Relaxed point defects in La6RuGe2S14 (P3)

Each is one defect in a periodic cell, named by the atoms that it adds and removes. Nearby atoms may have rearranged, and its site needn't be the most stable one. Unless it was free, the lattice is the bulk crystal's, which may come from another functional.

One interstitial H atom (Ge6HLa18Ru3S42, charge +1), loosely relaxed in r2SCAN:
70
Lattice="10.3134 0 -5.8638 -5.1567 8.9317 -5.8638 5.1567 8.9317 5.8638" pbc="T T T"
Ru 5.162 8.93 -10.039
S 3.464 7.504 -8.897
S 7.246 8.175 -8.898
S 4.77 11.115 -8.899
La 5.708 5.721 -8.803
La 2.105 10.06 -8.801
La 7.664 11.011 -8.803
H 5.168 8.93 -8.467
S 7.104 3.653 -7.222
S -0.382 9.884 -7.226
S 8.758 13.254 -7.226
La 9.827 3.192 -5.914
La 2.679 6.891 -5.862
La -2.144 7.759 -5.913
La 8.165 7.803 -5.864
La 4.632 12.098 -5.866
La 7.795 15.843 -5.915
S 5.493 6.834 -5.714
S 3.176 9.69 -5.714
S 6.809 10.27 -5.713
Ru 5.161 8.931 -4.365
S 1.599 4.665 -4.326
S 8.415 5.203 -4.329
S 0.303 7.979 -4.327
S 10.635 7.983 -4.325
S 6.764 13.615 -4.329
S 3.247 14.149 -4.327
S 5.167 2.964 -4.192
S -0.016 11.903 -4.193
S 10.315 11.923 -4.193
Ge -0.003 5.948 -3.471
Ge 10.326 5.954 -3.471
Ge 5.16 14.896 -3.471
La 2.489 2.041 -3.033
La 5.69 5.761 -3
S 3.53 7.565 -3.047
S 7.158 8.203 -3.047
La 2.147 10.056 -2.995
La 12.46 10.064 -3.03
S 4.79 11.027 -3.049
La 7.637 10.976 -2.995
La 0.526 14.688 -3.034
S 7.064 3.698 -1.358
S 3.546 4.283 -1.383
S -0.324 9.896 -1.36
S 9.994 9.854 -1.383
S 1.941 12.653 -1.38
S 8.741 13.197 -1.359
S 10.307 5.942 -1.287
S -0.005 5.967 -1.288
S 5.173 14.886 -1.287
Ge 5.129 2.985 -0.512
Ge 0.026 11.928 -0.512
Ge 10.323 11.875 -0.511
La 2.675 6.916 -0.038
La 8.146 7.79 -0.037
La 4.653 12.088 -0.04
S 5.477 6.838 0.161
S 3.185 9.702 0.161
S 6.813 10.255 0.16
S 1.632 1.289 0.274
S 13.544 9.697 0.275
S 0.303 15.807 0.275
S 1.622 4.677 1.536
S 10.615 7.997 1.537
Ru 5.16 8.932 1.521
S 3.244 14.124 1.535
S 3.529 7.574 2.842
S 7.151 8.197 2.843
S 4.798 11.025 2.841

One interstitial H atom (Ge6HLa18Ru3S42, charge -1), loosely relaxed in r2SCAN:
70
Lattice="10.3134 0 -5.8638 -5.1567 8.9317 -5.8638 5.1567 8.9317 5.8638" pbc="T T T"
Ru 5.146 8.904 -10.174
S 3.515 7.51 -8.889
S 7.157 8.181 -8.864
S 4.759 11.011 -8.881
La 5.721 5.724 -8.832
La 2.129 10.001 -8.816
La 7.599 10.955 -8.805
S 7.152 3.64 -7.239
S -0.378 9.852 -7.226
S 8.709 13.193 -7.205
La 9.797 3.12 -5.883
La 2.68 6.837 -5.898
La -2.198 7.78 -5.862
La 4.597 12.04 -5.864
La 7.812 15.81 -5.867
La 8.117 7.815 -5.835
S 5.491 6.77 -5.7
S 3.121 9.631 -5.735
S 6.764 10.258 -5.657
Ru 5.095 8.863 -4.388
S 1.595 4.622 -4.344
S 8.394 5.184 -4.322
S 0.292 7.927 -4.326
S 10.611 7.95 -4.313
S 6.711 13.593 -4.302
S 3.223 14.118 -4.31
S 5.184 2.932 -4.182
S -0.049 11.878 -4.185
S 10.277 11.883 -4.164
Ge -0.009 5.894 -3.47
Ge 10.303 5.923 -3.459
Ge 5.127 14.892 -3.45
S 3.485 7.494 -3.055
S 4.66 10.914 -3.129
La 2.464 2.004 -3.001
La 5.676 5.735 -2.995
S 7.104 8.187 -3.012
La 2.071 9.974 -3.003
La 12.461 10.04 -3.015
La 0.509 14.662 -2.965
La 7.487 11.063 -2.809
H 6.313 12.39 -1.526
S 3.542 4.259 -1.382
S 9.985 9.849 -1.368
S 1.891 12.57 -1.381
S 7.049 3.666 -1.349
S -0.019 5.926 -1.284
S 10.298 5.906 -1.275
S -0.381 9.851 -1.343
S 8.86 13.224 -1.339
S 5.089 14.985 -1.276
Ge 5.114 2.948 -0.505
Ge -0.022 11.878 -0.475
Ge 10.386 11.859 -0.503
La 4.679 12.086 -0.153
La 2.66 6.877 -0.017
La 8.126 7.747 -0.033
S 1.642 1.311 0.217
S 5.458 6.775 0.204
S 3.181 9.643 0.165
S 13.488 9.662 0.208
S 6.78 10.167 0.219
S 0.306 15.739 0.201
S 1.592 4.64 1.548
S 10.597 7.978 1.521
S 3.24 14.096 1.522
Ru 5.144 8.862 1.559
S 3.486 7.516 2.861
S 7.147 8.155 2.865
S 4.795 10.983 2.854

One interstitial H atom (Ge6HLa18Ru3S42, atomic moments summing to 0.9 μB), loosely relaxed in r2SCAN:
70
Lattice="10.3134 0 -5.8638 -5.1567 8.9317 -5.8638 5.1567 8.9317 5.8638" pbc="T T T"
Ru 5.158 8.945 -9.969
S 3.491 7.471 -8.902
S 7.231 8.125 -8.9
La 2.178 10.066 -8.779
La 7.593 10.967 -8.795
S 4.73 11.379 -8.789
H 5.116 9.196 -8.42
S 7.101 3.669 -7.235
S -0.37 9.891 -7.23
S 8.708 13.187 -7.232
La 9.817 3.193 -5.88
La 2.684 6.888 -5.893
La -2.184 7.768 -5.906
La 8.156 7.794 -5.89
La 4.635 12.136 -5.893
La 7.871 15.838 -5.9
S 5.487 6.825 -5.698
S 3.19 9.689 -5.726
S 6.792 10.256 -5.712
Ru 5.156 8.922 -4.355
S 1.614 4.659 -4.344
S 8.409 5.244 -4.34
S 0.307 7.966 -4.348
S 10.633 7.992 -4.337
S 6.77 13.613 -4.333
S 3.249 14.158 -4.316
S 5.182 2.96 -4.191
S -0.05 11.898 -4.181
S 10.312 11.872 -4.208
Ge 0.012 5.939 -3.481
Ge 10.331 5.964 -3.469
Ge 5.171 14.901 -3.473
La 2.49 2.047 -3.018
La 5.688 5.762 -2.994
S 3.522 7.558 -3.043
S 7.156 8.203 -3.039
La 2.135 10.044 -3.022
La 12.466 10.055 -3.009
S 4.784 11.022 -3.04
La 7.631 10.97 -3.003
La 10.863 14.633 -3.026
La 0.534 14.675 -2.961
S 3.537 4.294 -1.384
S -0.339 9.86 -1.385
S 9.984 9.862 -1.382
S 1.939 12.573 -1.4
S 8.748 13.197 -1.376
S 7.044 3.709 -1.338
S 0.01 5.956 -1.297
S 10.333 5.994 -1.283
S 5.165 14.883 -1.29
Ge 5.111 2.99 -0.498
Ge 0.005 11.89 -0.53
Ge 10.327 11.883 -0.511
La 2.688 6.919 -0.031
La 8.152 7.792 -0.019
La 4.653 12.075 -0.047
S 0.378 15.556 0.076
S 5.487 6.832 0.188
S 3.188 9.697 0.178
S 6.818 10.255 0.17
S 1.616 1.302 0.283
S 13.538 9.705 0.288
S 1.63 4.696 1.529
S 10.64 7.997 1.537
Ru 5.164 8.935 1.53
S 3.263 14.113 1.518
S 3.532 7.572 2.848
S 7.159 8.206 2.845
S 4.799 11.033 2.842
